Relaxed surfaces of AlLiCdTe3 (C2221)

Miller indices refer to the conventional cell with roughly a = 18.3 Å, b = 6.5 Å, c = 6.3 Å. A slab's termination, or an adsorbate's site, needn't be the most stable one. Unless it was free, the lattice is the bulk crystal's, which may come from another functional.

A (110) slab (4 Al, 4 Cd, 4 Li and 12 Te atoms), relaxed in r2SCAN+rVV10:
24
Lattice="6.3274 0 0 0 9.6922 0 0 0 27.5669" pbc="T T F"
Te 1.176 2.479 8.148
Li 2.916 0.518 8.163
Te 4.948 9.015 9.339
Cd 2.834 3.957 9.813
Te 1.748 6.513 10.023
Al 0.032 1.36 10.208
Al 3.277 8.268 11.236
Te 4.949 3.241 11.427
Te 1.7 0.528 12.091
Cd 0.116 5.593 12.119
Te 4.713 7.47 13.28
Li 3.239 2.408 13.416
Li 0.075 9.45 14.151
Te 1.549 4.388 14.287
Cd 3.279 6.265 15.448
Te 4.864 1.637 15.476
Te 1.785 8.616 16.14
Al 0.113 3.589 16.331
Al 3.196 0.806 17.359
Te 4.911 5.345 17.544
Cd 5.998 7.901 17.754
Te 1.784 2.842 18.228
Li 6.079 1.647 19.404
Te 4.34 9.378 19.419

A (100) slab (4 Al, 4 Cd, 4 Li and 12 Te atoms), relaxed in r2SCAN+rVV10:
24
Lattice="6.3274 0 0 0 6.4787 0 0 0 32.4596" pbc="T T F"
Te 5.137 1.767 8.655
Te 1.191 4.712 8.655
Cd 3.164 0 8.854
Li 3.164 3.239 10.068
Al 0 0 10.178
Te 1.636 1.495 11.64
Te 4.692 4.984 11.64
Li 0 3.239 13.036
Al 3.164 0 13.156
Te 4.682 1.614 14.554
Te 1.645 4.864 14.554
Cd 0 0 16.166
Cd 3.164 3.239 16.293
Te 1.518 1.625 17.906
Te 4.809 4.854 17.906
Al 0 3.239 19.304
Li 3.164 0 19.424
Te 4.799 1.745 20.82
Te 1.528 4.734 20.82
Al 3.164 3.239 22.281
Li 0 0 22.391
Cd 0 3.239 23.605
Te 1.973 1.473 23.805
Te 4.354 5.006 23.805

A (310) slab (6 Al, 6 Cd, 6 Li and 18 Te atoms), relaxed in r2SCAN+rVV10:
36
Lattice="6.3274 0 0 0 13.3374 0 0 0 25.6756" pbc="T T F"
Te 1.672 0.284 6.92
Te 1.726 9.385 7.113
Te 1.261 4.866 7.163
Li 2.85 2.647 7.584
Al 2.8 11.62 7.84
Cd 2.826 6.957 8.012
Li 0.177 0.571 9.203
Cd 0.078 9.38 9.411
Te 4.809 2.761 9.521
Al 0.077 4.849 9.454
Te 4.801 11.695 9.466
Te 4.928 7.027 9.795
Te 1.753 0.719 11.531
Al 3.255 2.871 11.644
Te 1.659 4.965 11.572
Li 3.193 7.248 11.93
Te 1.556 9.461 11.86
Cd 3.282 11.697 11.882
Li 0.029 5.265 13.746
Cd 0.118 0.816 13.793
Te 4.72 3.052 13.816
Al 0.091 9.642 14.032
Te 4.822 7.548 14.104
Te 4.916 11.794 14.145
Te 1.764 5.486 15.88
Te 1.637 0.818 16.21
Al 3.241 7.664 16.222
Te 1.645 9.752 16.155
Cd 3.241 3.133 16.265
Li 3.341 11.942 16.473
Cd 5.989 5.556 17.663
Al 5.964 0.893 17.836
Li 6.014 9.866 18.091
Te 4.425 7.647 18.512
Te 4.89 3.128 18.562
Te 4.835 12.229 18.756

A (510) slab (8 Al, 8 Cd, 8 Li and 24 Te atoms), relaxed in r2SCAN+rVV10:
48
Lattice="6.3274 0 0 0 18.5952 0 0 0 28.5364" pbc="T T F"
Te 1.186 18.546 7.568
Te 1.606 14.1 8.358
Li 2.762 16.503 8.529
Cd 3.164 1.375 8.669
Te 5.152 3.042 9.29
Te 1.722 10.073 9.573
Al 2.774 12.416 9.745
Al 0.01 0.764 9.754
Te 4.761 17.291 10.312
Li 0.129 15.032 10.473
Te 1.335 5.709 10.735
Cd 2.864 7.96 11.034
Li 3.264 3.754 11.285
Te 4.782 12.927 11.284
Te 1.71 1.339 11.722
Cd 0.073 10.663 11.793
Al 3.212 17.864 12.36
Te 4.961 8.458 12.737
Te 1.697 15.748 12.723
Al 0.133 6.262 12.954
Te 4.78 4.326 13.52
Cd 3.244 13.542 13.606
Li 0.044 2.101 13.786
Te 1.563 11.341 14.144
Te 4.727 18.54 14.392
Li 3.208 9.185 14.751
Cd 0.08 16.339 14.93
Te 1.616 6.96 15.016
Al 3.297 5.024 15.583
Te 1.798 2.828 15.799
Te 4.861 14.134 15.813
Al 0.048 12.018 16.176
Cd 3.236 0.624 16.744
Te 4.874 9.947 16.814
Li 0.1 7.532 17.251
Te 1.619 16.955 17.252
Cd 6.027 3.326 17.503
Te 4.499 5.577 17.801
Li 3.293 14.85 18.063
Te 1.598 12.59 18.224
Al 3.173 10.522 18.782
Al 5.938 17.465 18.792
Te 4.886 1.213 18.964
Te 1.988 8.244 19.246
Cd 0 9.911 19.867
Li 5.926 13.378 20.007
Te 4.769 15.782 20.178
Te 4.35 11.336 20.968

A (310) slab (6 Al, 6 Cd, 6 Li and 18 Te atoms), relaxed in r2SCAN+rVV10:
36
Lattice="6.3274 0 0 0 13.3374 0 0 0 25.7068" pbc="T T F"
Te 4.593 6.939 6.86
Te 4.849 2.344 7.063
Te 4.666 11.5 7.322
Li 6.066 9.088 7.565
Cd 5.949 4.8 7.82
Al 5.945 0.288 8.002
Li 3.297 2.59 9.366
Cd 3.437 7.011 9.355
Te 1.731 9.314 9.433
Te 1.673 0.334 9.547
Al 3.168 11.472 9.479
Te 1.65 4.763 9.705
Te 4.699 11.679 11.606
Te 4.825 2.818 11.728
Cd 0.058 9.408 11.696
Li 0.042 0.546 11.803
Al 0.132 4.897 11.835
Te 4.908 7.018 11.792
Te 1.744 0.774 13.915
Al 3.296 2.895 13.872
Li 3.205 7.246 13.904
Te 1.662 4.974 13.979
Cd 3.222 11.721 14.011
Te 1.535 9.451 14.101
Te 4.813 3.03 16.002
Te 4.837 7.458 16.159
Al 0.005 9.658 16.228
Li 0.133 5.202 16.34
Te 4.894 11.815 16.274
Cd 0.273 0.781 16.352
Al 2.781 7.505 17.705
Cd 2.785 2.992 17.887
Li 2.902 12.042 18.142
Te 1.503 9.629 18.385
Te 1.685 5.448 18.644
Te 1.43 0.854 18.847

A (110) slab (6 Al, 6 Cd, 6 Li and 18 Te atoms), relaxed in r2SCAN+rVV10 with the first 16 atoms held:
36
Lattice="6.3274 0 0 0 9.6922 0 0 0 33.673" pbc="T T F"
Te 4.648 7.501 13.214
Li 3.164 2.457 13.296
Li 0 9.401 14.271
Te 1.484 4.357 14.353
Cd 3.164 6.381 15.342
Te 4.746 1.658 15.405
Te 1.68 8.591 16.288
Al 0 3.536 16.351
Al 3.164 0.795 17.322
Te 4.844 5.432 17.385
Te 1.582 2.673 18.268
Cd 0 7.642 18.331
Te 4.648 9.666 19.32
Li 3.164 4.622 19.402
Li 0 1.874 20.377
Te 1.484 6.522 20.459
Li 2.942 0.609 8.058
Te 1.108 2.468 8.138
Te 4.866 9.023 9.305
Cd 2.755 3.982 9.781
Te 1.643 6.513 10.038
Al 6.298 1.341 10.202
Al 3.183 8.294 11.196
Te 4.89 3.26 11.367
Te 1.597 0.512 12.119
Cd 0.069 5.564 12.178
Cd 3.233 8.459 21.495
Te 4.76 3.818 21.554
Te 1.726 1.071 22.306
Al 0.02 5.729 22.477
Al 3.134 2.99 23.471
Te 4.807 7.51 23.635
Cd 5.919 0.348 23.892
Te 1.703 5 24.368
Te 4.271 1.862 25.535
Li 6.106 3.722 25.615
